Relaxed crystal structures

CuSbSe2 (Cmc21), relaxed in r2SCAN+rVV10:
{"group": "Cmc2_1", "cell": {"a": 3.996, "b": 15.504, "c": 6.273}, "sites": [["Sb", "4a", 0, 0.826, 0.225], ["Cu", "4a", 0, 0.4153, 0.7552], ["Se", "4a", 0, 0.8429, 0.6394], ["Se", "4a", 0, 0.437, 0.1313]]}

Ge5Sb2Se8 (Cm), relaxed in r2SCAN+rVV10:
{"group": "Cm", "cell": {"a": 7.086, "b": 3.974, "c": 25.707, "beta": 90.85}, "sites": [["Ge", "2a", 0.036, 0, 0], ["Se", "2a", 0.3236, 0, 0.0631], ["Ge", "2a", 0.7002, 0, 0.1248], ["Se", "2a", -0.0119, 0, 0.1878], ["Ge", "2a", 0.3597, 0, 0.2501], ["Se", "2a", 0.6553, 0, 0.3119], ["Sb", "2a", 0.0074, 0, 0.3854], ["Se", "2a", 0.3223, 0, 0.4453], ["Se", "2a", 0.6598, 0, 0.5547], ["Sb", "2a", 0.017, 0, 0.6145], ["Se", "2a", 0.3246, 0, 0.6892], ["Ge", "2a", 0.6981, 0, 0.75], ["Se", "2a", -0.009, 0, 0.8136], ["Ge", "2a", 0.3697, 0, 0.8752], ["Se", "2a", 0.6582, 0, 0.9384]]}

Ge5Sb2Se8 (Cm), relaxed in rev-vdW-DF2:
{"group": "Cm", "cell": {"a": 7.07, "b": 4.009, "c": 25.738, "beta": 90.49}, "sites": [["Ge", "2a", 0.029, 0, 0], ["Se", "2a", 0.3242, 0, 0.0633], ["Ge", "2a", 0.6938, 0, 0.1259], ["Se", "2a", -0.0102, 0, 0.189], ["Ge", "2a", 0.3534, 0, 0.252], ["Se", "2a", 0.6575, 0, 0.3141], ["Sb", "2a", 0.0048, 0, 0.3882], ["Se", "2a", 0.3247, 0, 0.449], ["Se", "2a", 0.6596, 0, 0.551], ["Sb", "2a", 0.0085, 0, 0.6118], ["Se", "2a", 0.3238, 0, 0.6866], ["Ge", "2a", 0.688, 0, 0.748], ["Se", "2a", -0.01, 0, 0.8118], ["Ge", "2a", 0.3615, 0, 0.8741], ["Se", "2a", 0.6578, 0, 0.9376]]}

Ge7Sb2Se10 (Cm), relaxed in r2SCAN+rVV10:
{"group": "Cm", "cell": {"a": 7.114, "b": 3.967, "c": 32.518, "beta": 99.41}, "sites": [["Ge", "2a", 0.036, 0, 0], ["Se", "2a", 0.3565, 0, 0.0508], ["Ge", "2a", 0.7677, 0, 0.0999], ["Se", "2a", 0.0882, 0, 0.1506], ["Ge", "2a", 0.4986, 0, 0.1999], ["Se", "2a", 0.8195, 0, 0.2505], ["Ge", "2a", 0.2255, 0, 0.3002], ["Se", "2a", 0.5533, 0, 0.3498], ["Sb", "2a", 0.9453, 0, 0.4085], ["Se", "2a", 0.2916, 0, 0.4565], ["Se", "2a", 0.6897, 0, 0.5438], ["Sb", "2a", 0.0798, 0, 0.5915], ["Se", "2a", 0.4263, 0, 0.6515], ["Ge", "2a", 0.8328, 0, 0.7], ["Se", "2a", 0.1589, 0, 0.7511], ["Ge", "2a", 0.571, 0, 0.8002], ["Se", "2a", 0.8926, 0, 0.8511], ["Ge", "2a", 0.304, 0, 0.9001], ["Se", "2a", 0.6247, 0, 0.9509]]}

AgSbSe2 (Cmc21), relaxed in r2SCAN+rVV10:
{"group": "Cmc2_1", "cell": {"a": 4.074, "b": 16.889, "c": 6.051}, "sites": [["Sb", "4a", 0, 0.8251, 0.236], ["Ag", "4a", 0, 0.4103, 0.7866], ["Se", "4a", 0, 0.8145, 0.67], ["Se", "4a", 0, 0.4315, 0.2235]]}

Ge7Sb2Se10 (R-3m), relaxed in r2SCAN+rVV10:
{"group": "R-3m", "cell": {"a": 3.842, "c": 108.753}, "sites": [["Ge", "3a", 0, 0, 0], ["Se", "6c", 0, 0, 0.6817], ["Sb", "6c", 0, 0, 0.3665], ["Se", "6c", 0, 0, 0.0481], ["Se", "6c", 0, 0, 0.7426], ["Ge", "6c", 0, 0, 0.4213], ["Ge", "6c", 0, 0, 0.1057], ["Se", "6c", 0, 0, 0.7843], ["Se", "6c", 0, 0, 0.4791], ["Ge", "6c", 0, 0, 0.1578]]}

Ge7Sb2Se10 (R-3m), relaxed in r2SCAN+rVV10:
{"group": "R-3m", "cell": {"a": 3.822, "c": 221.389}, "sites": [["Ge", "6c", 0, 0, 0.671], ["Se", "6c", 0, 0, 0.0103], ["Se", "6c", 0, 0, 0.3575], ["Ge", "6c", 0, 0, 0.6968], ["Ge", "6c", 0, 0, 0.0388], ["Se", "6c", 0, 0, 0.3781], ["Se", "6c", 0, 0, 0.7251], ["Sb", "6c", 0, 0, 0.0659], ["Se", "6c", 0, 0, 0.408], ["Sb", "6c", 0, 0, 0.7502], ["Se", "6c", 0, 0, 0.0909], ["Se", "6c", 0, 0, 0.438], ["Ge", "6c", 0, 0, 0.7773], ["Ge", "6c", 0, 0, 0.1193], ["Se", "6c", 0, 0, 0.4586], ["Se", "6c", 0, 0, 0.8058], ["Ge", "6c", 0, 0, 0.1451], ["Ge", "6c", 0, 0, 0.4871], ["Se", "6c", 0, 0, 0.8264]]}

Ge7Sb2Se10 (Cm), relaxed in rev-vdW-DF2:
{"group": "Cm", "cell": {"a": 7.089, "b": 4.001, "c": 32.612, "beta": 98.96}, "sites": [["Ge", "2a", 0.028, 0, 0], ["Se", "2a", 0.3558, 0, 0.0508], ["Ge", "2a", 0.7608, 0, 0.1005], ["Se", "2a", 0.0887, 0, 0.1513], ["Ge", "2a", 0.4921, 0, 0.2011], ["Se", "2a", 0.821, 0, 0.2518], ["Ge", "2a", 0.2186, 0, 0.3019], ["Se", "2a", 0.5551, 0, 0.3516], ["Sb", "2a", 0.9422, 0, 0.4107], ["Se", "2a", 0.2942, 0, 0.4593], ["Se", "2a", 0.684, 0, 0.5409], ["Sb", "2a", 0.0659, 0, 0.5893], ["Se", "2a", 0.4206, 0, 0.6492], ["Ge", "2a", 0.8184, 0, 0.6982], ["Se", "2a", 0.1538, 0, 0.7492], ["Ge", "2a", 0.5593, 0, 0.7989], ["Se", "2a", 0.889, 0, 0.8498], ["Ge", "2a", 0.2944, 0, 0.8994], ["Se", "2a", 0.6226, 0, 0.9503]]}

Ge7Sb2Se10 (R-3m), relaxed in rev-vdW-DF2:
{"group": "R-3m", "cell": {"a": 3.894, "c": 109.339}, "sites": [["Ge", "3a", 0, 0, 0], ["Se", "6c", 0, 0, 0.6818], ["Sb", "6c", 0, 0, 0.3666], ["Se", "6c", 0, 0, 0.0481], ["Se", "6c", 0, 0, 0.7419], ["Ge", "6c", 0, 0, 0.4207], ["Ge", "6c", 0, 0, 0.1058], ["Se", "6c", 0, 0, 0.7846], ["Se", "6c", 0, 0, 0.4787], ["Ge", "6c", 0, 0, 0.1575]]}
